Relaxed structures: Ccce AuSn4(010) on Pnma BiF3(010)

2 cells of AuSn4(010) on 3 of BiF3(010), with [100] along [100]; the film is strained by +3.8% and +0.6% in the plane and −2.6% along its normal. The learned potential PET-MAD placed the film on the substrate, for up to three pairs of terminations. DFT then relaxed up to 6 Å on each side of the interface, with the rest of the substrate held and the rest of the film rigid, and the same atoms of each slab alone.

The interface (8 Au, 36 Bi, 108 F and 32 Sn atoms), relaxed in r2SCAN+rVV10:
184
Lattice="0 6.7806 0 -13.1082 0 0 0 0 46.08" pbc="T T F"
F -9.241 1.042 6.903
F -4.871 1.042 6.903
F -0.502 1.042 6.903
F -10.432 4.439 6.905
F -6.063 4.439 6.905
F -1.693 4.439 6.905
F -11.231 0.024 8.247
F -6.862 0.024 8.247
F -2.493 0.024 8.247
Bi -10.525 2.595 8.19
Bi -6.155 2.595 8.19
Bi -1.786 2.595 8.19
F -12.803 3.409 8.242
F -8.434 3.409 8.242
F -4.064 3.409 8.242
Bi -9.146 5.985 8.184
Bi -4.777 5.985 8.184
Bi -0.408 5.985 8.184
F -9.194 1.081 9.53
F -4.825 1.081 9.53
F -0.455 1.081 9.53
F -10.47 4.474 9.527
F -6.1 4.474 9.527
F -1.731 4.474 9.527
F -11.335 2.291 10.497
F -6.965 2.291 10.497
F -2.596 2.291 10.497
F -12.695 5.68 10.503
F -8.325 5.68 10.503
F -3.956 5.68 10.503
Bi -12.814 0.844 11.8
Bi -8.444 0.844 11.8
Bi -4.075 0.844 11.8
F -9.035 3.293 11.807
F -4.665 3.293 11.807
F -0.296 3.293 11.807
Bi -11.225 4.236 11.802
Bi -6.856 4.236 11.802
Bi -2.487 4.236 11.802
F -10.623 6.684 11.808
F -6.254 6.684 11.808
F -1.884 6.684 11.808
F -11.35 2.28 13.116
F -6.981 2.28 13.116
F -2.611 2.28 13.116
F -12.681 5.67 13.116
F -8.312 5.67 13.116
F -3.943 5.67 13.116
F -9.165 1.111 14.088
F -4.796 1.111 14.088
F -0.427 1.111 14.088
F -10.497 4.501 14.088
F -6.127 4.501 14.088
F -1.758 4.501 14.088
F -11.223 0.097 15.388
F -6.854 0.097 15.388
F -2.484 0.097 15.388
Bi -10.629 2.506 15.388
Bi -6.259 2.506 15.388
Bi -1.89 2.506 15.388
F -12.808 3.488 15.388
F -8.439 3.488 15.388
F -4.069 3.488 15.388
Bi -9.034 5.897 15.388
Bi -4.664 5.897 15.388
Bi -0.295 5.897 15.388
F -9.165 1.111 16.689
F -4.796 1.111 16.689
F -0.427 1.111 16.689
F -10.497 4.501 16.689
F -6.127 4.501 16.689
F -1.758 4.501 16.689
F -11.35 2.28 17.661
F -6.981 2.28 17.661
F -2.611 2.28 17.661
F -12.681 5.67 17.661
F -8.312 5.67 17.661
F -3.943 5.67 17.661
Bi -12.813 0.884 18.962
Bi -8.444 0.884 18.962
Bi -4.074 0.884 18.962
F -9.039 3.293 18.962
F -4.669 3.293 18.962
F -0.3 3.293 18.962
Bi -11.218 4.274 18.962
Bi -6.849 4.274 18.962
Bi -2.48 4.274 18.962
F -10.624 6.683 18.962
F -6.254 6.683 18.962
F -1.885 6.683 18.962
F -11.35 2.28 20.262
F -6.981 2.28 20.262
F -2.611 2.28 20.262
F -12.681 5.67 20.262
F -8.312 5.67 20.262
F -3.943 5.67 20.262
F -9.165 1.111 21.234
F -4.796 1.111 21.234
F -0.427 1.111 21.234
F -10.497 4.501 21.234
F -6.127 4.501 21.234
F -1.758 4.501 21.234
F -6.85 0.096 22.541
Bi -10.631 2.536 22.514
Bi -6.25 2.523 22.505
F -12.789 3.473 22.521
F -8.429 3.488 22.525
F -4.067 3.496 22.525
Bi -9.046 5.926 22.52
Bi -4.649 5.907 22.541
Bi -0.339 5.925 22.527
F -11.196 0.117 22.563
F -2.481 0.058 22.552
Bi -1.89 2.595 22.604
F -9.113 1.118 23.848
F -4.743 1.108 23.803
F -10.515 4.503 23.849
F -1.701 4.49 23.801
F -0.415 1.097 23.883
F -6.107 4.459 23.875
F -11.396 2.326 24.793
F -6.928 2.284 24.824
F -2.627 2.347 24.835
F -12.623 5.696 24.809
F -8.261 5.689 24.77
F -3.935 5.654 24.798
Bi -3.945 0.748 26.005
F -8.986 3.367 25.995
F -1.861 6.614 26.035
F -6.266 6.749 26.036
F -10.631 6.763 26.021
Bi -12.757 0.774 26.086
Bi -8.361 0.801 26.059
F -0.254 3.385 26.141
Bi -11.252 4.184 26.094
Bi -6.9 4.193 26.104
F -4.603 3.317 26.387
Bi -2.503 4.106 26.566
F -2.414 2.021 27.348
F -8.319 5.707 27.303
F -11.28 2.316 27.366
F -7.055 2.332 27.419
F -12.604 5.744 27.411
F -4.027 5.795 27.423
Au -2.173 4.208 29.628
Au -8.743 4.147 29.863
Sn -10.576 2.241 30.074
Sn -6.905 2.213 30.131
Sn -4.001 2.283 30.103
Sn -6.902 6.071 30.131
Sn -4.002 6.128 30.142
Sn -0.344 6.11 30.081
Sn -0.364 2.264 30.153
Sn -10.553 6.107 30.205
Sn -10.931 1.887 32.981
Sn -4.386 1.907 32.986
Sn -7.646 3.042 32.982
Sn -1.103 3.066 32.96
Sn -9.798 5.302 32.996
Sn -3.244 5.315 32.969
Sn -13.08 6.465 32.995
Sn -6.499 6.482 32.99
Au -8.727 0.793 34.465
Au -2.173 0.793 34.465
Au -12.004 4.183 34.465
Au -5.45 4.183 34.465
Sn -13.059 1.914 35.947
Sn -6.504 1.914 35.947
Sn -9.773 3.08 35.928
Sn -3.219 3.08 35.928
Sn -7.674 5.29 35.929
Sn -1.12 5.29 35.929
Sn -10.941 6.45 35.954
Sn -4.387 6.45 35.954
Sn -7.274 2.719 38.745
Sn -0.72 2.719 38.745
Sn -10.178 2.725 38.804
Sn -3.623 2.725 38.804
Sn -10.168 5.64 38.753
Sn -7.276 5.632 38.808
Sn -3.614 5.64 38.753
Sn -0.722 5.632 38.808
Au -12.003 0.786 39.072
Au -5.449 0.786 39.072

The strained slab of Ccce AuSn4(010) alone (8 Au and 32 Sn atoms), relaxed in r2SCAN+rVV10:
40
Lattice="0 6.7806 0 -13.1082 0 0 0 0 22.4" pbc="T T F"
Au -8.7 4.2 6.571
Au -2.146 4.2 6.571
Sn -10.521 2.271 6.845
Sn -3.966 2.271 6.845
Sn -6.878 6.128 6.844
Sn -0.324 6.128 6.844
Sn -6.87 2.267 6.945
Sn -0.316 2.267 6.945
Sn -10.53 6.132 6.947
Sn -3.975 6.132 6.947
Sn -10.914 1.909 9.726
Sn -4.36 1.909 9.726
Sn -7.625 3.073 9.748
Sn -1.071 3.073 9.748
Sn -9.778 5.327 9.75
Sn -3.224 5.327 9.75
Sn -13.042 6.489 9.725
Sn -6.488 6.49 9.725
Au -8.702 0.809 11.218
Au -2.148 0.809 11.218
Au -11.979 4.2 11.218
Au -5.425 4.2 11.218
Sn -13.034 1.93 12.701
Sn -6.48 1.93 12.701
Sn -9.748 3.097 12.681
Sn -3.194 3.097 12.681
Sn -7.649 5.307 12.682
Sn -1.095 5.307 12.682
Sn -10.917 6.466 12.707
Sn -4.363 6.466 12.707
Sn -7.249 2.735 15.498
Sn -0.695 2.735 15.498
Sn -10.143 5.656 15.506
Sn -3.589 5.656 15.506
Sn -10.153 2.741 15.557
Sn -3.599 2.741 15.557
Sn -7.252 5.649 15.561
Sn -0.698 5.649 15.561
Au -11.978 0.802 15.825
Au -5.424 0.802 15.825
